Relaxed structures from a DFT study of HF adsorbed on chlorinated rutile TiO2(110), with 2.6 terminal Cl and 2.6 bridging Cl per nm²

They can include metastable forms and reference structures, such as a clean host or a free molecule. Learned potentials proposed many of the starting structures, and made any amorphous part.

A slab (Cl6FH13O75Ti36), relaxed in r2SCAN+rVV10 with the first 54 atoms held:
131
Lattice="10.9719 0 0 3.3121 10.4601 0 0 0 28" pbc="T T F"
H 0.694 0.504 5
H 3.074 2.247 5
H 5.455 3.991 5
H 7.835 5.734 5
H 10.216 7.477 5
H 12.597 9.221 5
H 6.2 1.511 5.433
O 2.484 1.582 5.391
O 4.865 3.325 5.391
H 8.581 3.255 5.433
H 10.962 4.998 5.433
O 7.245 5.068 5.391
H 2.371 6.741 5.433
O 9.626 6.812 5.391
H 4.751 8.485 5.433
O 12.007 8.555 5.391
H 7.132 10.228 5.433
O 3.415 10.299 5.391
O 6.676 0.872 6.001
O 9.057 2.615 6.001
O 11.438 4.358 6.001
O 2.846 6.102 6.001
O 5.227 7.845 6.001
O 7.608 9.588 6.001
Ti 0 0 7.27
Ti 5.486 0 7.27
O 9.032 0.152 7.27
O 4.321 1.591 7.27
Ti 2.381 1.743 7.27
Ti 7.867 1.743 7.27
O 11.413 1.895 7.27
O 6.701 3.335 7.27
Ti 4.761 3.487 7.27
Ti 10.247 3.487 7.27
O 2.821 3.639 7.27
O 9.082 5.078 7.27
Ti 1.656 5.23 7.27
Ti 7.142 5.23 7.27
O 5.202 5.382 7.27
O 11.463 6.821 7.27
Ti 4.037 6.973 7.27
Ti 9.523 6.973 7.27
O 7.583 7.125 7.27
O 2.871 8.565 7.27
Ti 6.417 8.717 7.27
Ti 11.903 8.717 7.27
O 9.963 8.869 7.27
O 5.252 10.308 7.27
O 6.676 0.872 8.538
O 9.057 2.615 8.538
O 11.438 4.358 8.538
O 2.846 6.102 8.538
O 5.227 7.845 8.538
O 7.608 9.588 8.538
O 0.034 0.005 9.265
O 2.418 1.746 9.297
O 4.777 3.468 9.301
O 7.163 5.219 9.292
O 9.529 6.958 9.291
O 11.907 8.701 9.266
Ti 5.951 4.341 10.447
Ti 13.115 9.579 10.352
O 8.631 0.709 10.522
Ti 1.299 0.924 10.512
O 11 2.451 10.536
O 2.421 4.205 10.539
O 4.8 5.947 10.538
O 11.894 6.247 10.526
O 7.179 7.689 10.544
Ti 10.658 7.772 10.548
O 3.298 7.995 10.522
O 9.564 9.436 10.537
Ti 7.615 9.582 10.529
O 5.686 9.734 10.537
Ti 6.692 0.856 10.574
O 4.766 1.012 10.564
Ti 9.076 2.612 10.552
O 7.137 2.751 10.553
Ti 11.46 4.349 10.595
O 9.505 4.487 10.551
Ti 2.859 6.097 10.559
Ti 8.352 6.105 10.584
Ti 3.595 2.62 10.674
Ti 5.234 7.836 10.653
O 2.389 1.727 11.831
O 4.785 3.491 11.848
O 7.163 5.215 11.821
O 9.546 6.967 11.814
O 11.931 8.725 11.779
O 14.276 10.441 11.772
O 11.466 4.366 12.498
O 2.848 6.112 12.497
O 5.223 7.85 12.544
O 7.607 9.576 12.503
O 6.719 0.864 12.572
O 9.069 2.586 12.567
Ti 3.319 10.453 13.544
Ti 11.895 8.738 13.558
Ti 7.877 1.772 13.69
Ti 7.158 5.246 13.678
O 11.409 1.861 13.82
O 6.728 3.32 13.816
Ti 4.749 3.485 13.839
O 9.104 5.093 13.83
O 5.239 5.389 13.771
Ti 3.938 6.9 13.819
O 7.599 7.108 13.821
Ti 6.48 8.735 13.811
O 9.998 8.87 13.82
O 5.215 10.28 13.82
O 9.058 0.132 13.88
O 4.333 1.594 13.857
O 2.841 3.595 13.851
Ti 10.388 3.595 13.855
O 11.491 6.875 13.871
O 2.857 8.588 13.877
Ti 8.695 10.396 13.881
Ti 1.689 5.243 13.961
Ti 2.355 1.715 14.055
Ti 9.563 6.976 14.066
O 11.474 4.371 15.031
O 2.877 6.088 15.021
O 7.587 9.566 14.995
Cl 9.121 2.633 15.636
Cl 6.68 0.78 15.65
Cl 5.234 7.839 15.659
F 7.1 5.185 15.768
H 6.293 4.641 16.069
Cl 4.856 3.672 16.213
Cl 2.256 1.609 16.255
Cl 9.559 7.038 16.267

A slab (Cl6FH13O75Ti36), relaxed in r2SCAN+rVV10 with the first 54 atoms held:
131
Lattice="10.9719 0 0 3.3121 10.4601 0 0 0 28" pbc="T T F"
H 0.694 0.504 5
H 3.074 2.247 5
H 5.455 3.991 5
H 7.835 5.734 5
H 10.216 7.477 5
H 12.597 9.221 5
H 6.2 1.511 5.433
O 2.484 1.582 5.391
O 4.865 3.325 5.391
H 8.581 3.255 5.433
H 10.962 4.998 5.433
O 7.245 5.068 5.391
H 2.371 6.741 5.433
O 9.626 6.812 5.391
H 4.751 8.485 5.433
O 12.007 8.555 5.391
H 7.132 10.228 5.433
O 3.415 10.299 5.391
O 6.676 0.872 6.001
O 9.057 2.615 6.001
O 11.438 4.358 6.001
O 2.846 6.102 6.001
O 5.227 7.845 6.001
O 7.608 9.588 6.001
Ti 0 0 7.27
Ti 5.486 0 7.27
O 9.032 0.152 7.27
O 4.321 1.591 7.27
Ti 2.381 1.743 7.27
Ti 7.867 1.743 7.27
O 11.413 1.895 7.27
O 6.701 3.335 7.27
Ti 4.761 3.487 7.27
Ti 10.247 3.487 7.27
O 2.821 3.639 7.27
O 9.082 5.078 7.27
Ti 1.656 5.23 7.27
Ti 7.142 5.23 7.27
O 5.202 5.382 7.27
O 11.463 6.821 7.27
Ti 4.037 6.973 7.27
Ti 9.523 6.973 7.27
O 7.583 7.125 7.27
O 2.871 8.565 7.27
Ti 6.417 8.717 7.27
Ti 11.903 8.717 7.27
O 9.963 8.869 7.27
O 5.252 10.308 7.27
O 6.676 0.872 8.538
O 9.057 2.615 8.538
O 11.438 4.358 8.538
O 2.846 6.102 8.538
O 5.227 7.845 8.538
O 7.608 9.588 8.538
O 2.42 1.745 9.298
O 4.765 3.457 9.295
O 7.164 5.217 9.275
O 9.556 6.976 9.294
O 11.903 8.698 9.286
O 3.338 10.457 9.27
Ti 8.356 6.108 10.445
Ti 13.106 9.569 10.389
O 8.629 0.711 10.529
Ti 1.291 0.917 10.481
O 10.998 2.451 10.531
O 7.138 2.753 10.544
O 2.418 4.202 10.541
Ti 5.898 4.3 10.461
O 9.504 4.492 10.54
O 4.803 5.946 10.523
O 11.893 6.248 10.542
O 7.184 7.686 10.527
O 3.3 7.992 10.531
Ti 7.615 9.582 10.532
O 5.688 9.731 10.537
Ti 6.693 0.855 10.571
O 4.766 1.009 10.572
Ti 9.075 2.616 10.552
Ti 11.462 4.345 10.595
Ti 2.864 6.091 10.558
Ti 10.706 7.802 10.621
O 9.568 9.436 10.55
Ti 3.593 2.613 10.729
Ti 5.236 7.833 10.654
O 2.38 1.719 11.84
O 4.801 3.5 11.836
O 7.167 5.223 11.774
O 9.526 6.958 11.828
O 11.934 8.727 11.823
O 3.311 10.447 11.771
O 11.461 4.348 12.497
O 2.868 6.094 12.495
O 5.238 7.836 12.541
O 7.604 9.565 12.504
O 6.716 0.882 12.576
O 9.065 2.593 12.565
Ti 7.147 5.225 13.543
Ti 3.334 10.45 13.538
Ti 7.886 1.764 13.691
Ti 11.9 8.739 13.688
O 11.414 1.861 13.825
O 6.748 3.345 13.85
O 9.078 5.071 13.834
O 5.258 5.394 13.803
O 11.469 6.839 13.8
Ti 3.937 6.904 13.816
O 7.582 7.079 13.839
O 2.889 8.59 13.844
Ti 6.477 8.735 13.824
O 9.987 8.862 13.788
O 5.225 10.273 13.818
O 9.071 0.15 13.863
O 4.343 1.599 13.872
O 2.856 3.597 13.868
Ti 10.409 3.56 13.864
Ti 1.696 5.23 13.949
Ti 9.546 6.934 13.867
Ti 8.698 10.392 13.873
Ti 2.387 1.718 14.045
Ti 4.777 3.508 14.039
O 11.477 4.37 15.029
O 2.861 6.104 15.014
O 7.596 9.559 14.995
Cl 6.678 0.783 15.644
Cl 9.113 2.646 15.647
Cl 5.242 7.822 15.667
F 11.877 8.618 15.813
H 11.096 8.071 16.108
Cl 2.258 1.596 16.246
Cl 4.888 3.681 16.241
Cl 9.597 7.033 16.22

A slab (Cl6FH13O75Ti36), relaxed in r2SCAN+rVV10 with the first 54 atoms held:
131
Lattice="10.9719 0 0 3.3121 10.4601 0 0 0 28" pbc="T T F"
H 0.694 0.504 5
H 3.074 2.247 5
H 5.455 3.991 5
H 7.835 5.734 5
H 10.216 7.477 5
H 12.597 9.221 5
H 6.2 1.511 5.433
O 2.484 1.582 5.391
O 4.865 3.325 5.391
H 8.581 3.255 5.433
H 10.962 4.998 5.433
O 7.245 5.068 5.391
H 2.371 6.741 5.433
O 9.626 6.812 5.391
H 4.751 8.485 5.433
O 12.007 8.555 5.391
H 7.132 10.228 5.433
O 3.415 10.299 5.391
O 6.676 0.872 6.001
O 9.057 2.615 6.001
O 11.438 4.358 6.001
O 2.846 6.102 6.001
O 5.227 7.845 6.001
O 7.608 9.588 6.001
Ti 0 0 7.27
Ti 5.486 0 7.27
O 9.032 0.152 7.27
O 4.321 1.591 7.27
Ti 2.381 1.743 7.27
Ti 7.867 1.743 7.27
O 11.413 1.895 7.27
O 6.701 3.335 7.27
Ti 4.761 3.487 7.27
Ti 10.247 3.487 7.27
O 2.821 3.639 7.27
O 9.082 5.078 7.27
Ti 1.656 5.23 7.27
Ti 7.142 5.23 7.27
O 5.202 5.382 7.27
O 11.463 6.821 7.27
Ti 4.037 6.973 7.27
Ti 9.523 6.973 7.27
O 7.583 7.125 7.27
O 2.871 8.565 7.27
Ti 6.417 8.717 7.27
Ti 11.903 8.717 7.27
O 9.963 8.869 7.27
O 5.252 10.308 7.27
O 6.676 0.872 8.538
O 9.057 2.615 8.538
O 11.438 4.358 8.538
O 2.846 6.102 8.538
O 5.227 7.845 8.538
O 7.608 9.588 8.538
O 0.033 0.007 9.274
O 2.41 1.743 9.31
O 4.765 3.451 9.296
O 7.166 5.212 9.279
O 9.546 6.963 9.281
O 11.914 8.71 9.275
Ti 5.91 4.31 10.443
Ti 13.123 9.579 10.37
O 8.628 0.709 10.537
Ti 1.292 0.924 10.518
O 11 2.454 10.548
O 2.417 4.201 10.544
O 9.505 4.487 10.549
O 4.798 5.941 10.512
Ti 8.356 6.122 10.495
O 11.895 6.247 10.534
O 7.188 7.689 10.515
O 3.293 7.991 10.524
O 9.564 9.436 10.542
Ti 7.608 9.592 10.531
O 5.691 9.736 10.533
Ti 6.699 0.844 10.575
O 4.764 1.008 10.577
Ti 9.07 2.623 10.552
O 7.139 2.75 10.554
Ti 11.464 4.344 10.601
Ti 2.861 6.093 10.555
Ti 5.237 7.832 10.623
Ti 10.667 7.773 10.585
Ti 3.601 2.619 10.728
O 4.801 3.503 11.839
O 7.165 5.226 11.78
O 9.533 6.962 11.808
O 11.918 8.719 11.789
O 3.308 10.443 11.805
O 2.389 1.722 11.859
O 11.475 4.371 12.514
O 2.869 6.093 12.499
O 5.242 7.837 12.487
O 7.595 9.552 12.515
O 6.701 0.861 12.587
O 9.072 2.586 12.574
Ti 7.173 5.222 13.553
Ti 11.893 8.725 13.57
Ti 3.325 10.44 13.599
Ti 7.889 1.749 13.684
O 11.415 1.864 13.847
O 6.757 3.34 13.837
O 9.092 5.079 13.848
O 5.279 5.404 13.81
Ti 3.967 6.901 13.787
O 2.853 8.559 13.816
Ti 6.462 8.715 13.814
O 9.982 8.851 13.84
O 9.034 0.123 13.863
O 4.353 1.595 13.875
O 2.869 3.608 13.872
Ti 10.412 3.584 13.864
O 11.486 6.865 13.895
O 7.573 7.076 13.882
O 5.213 10.272 13.855
Ti 8.674 10.39 13.895
Ti 2.377 1.732 14.047
Ti 4.793 3.506 14.02
Ti 1.717 5.243 13.98
Ti 9.551 6.964 14.081
O 11.492 4.372 15.041
O 2.918 6.121 15.021
O 7.55 9.539 15.005
F 5.193 7.854 15.062
Cl 9.102 2.647 15.646
Cl 6.677 0.758 15.66
Cl 4.939 3.691 16.227
Cl 2.353 1.678 16.251
Cl 9.52 6.976 16.291
H 3.943 9.127 16.482
Cl 14.011 10.046 16.479
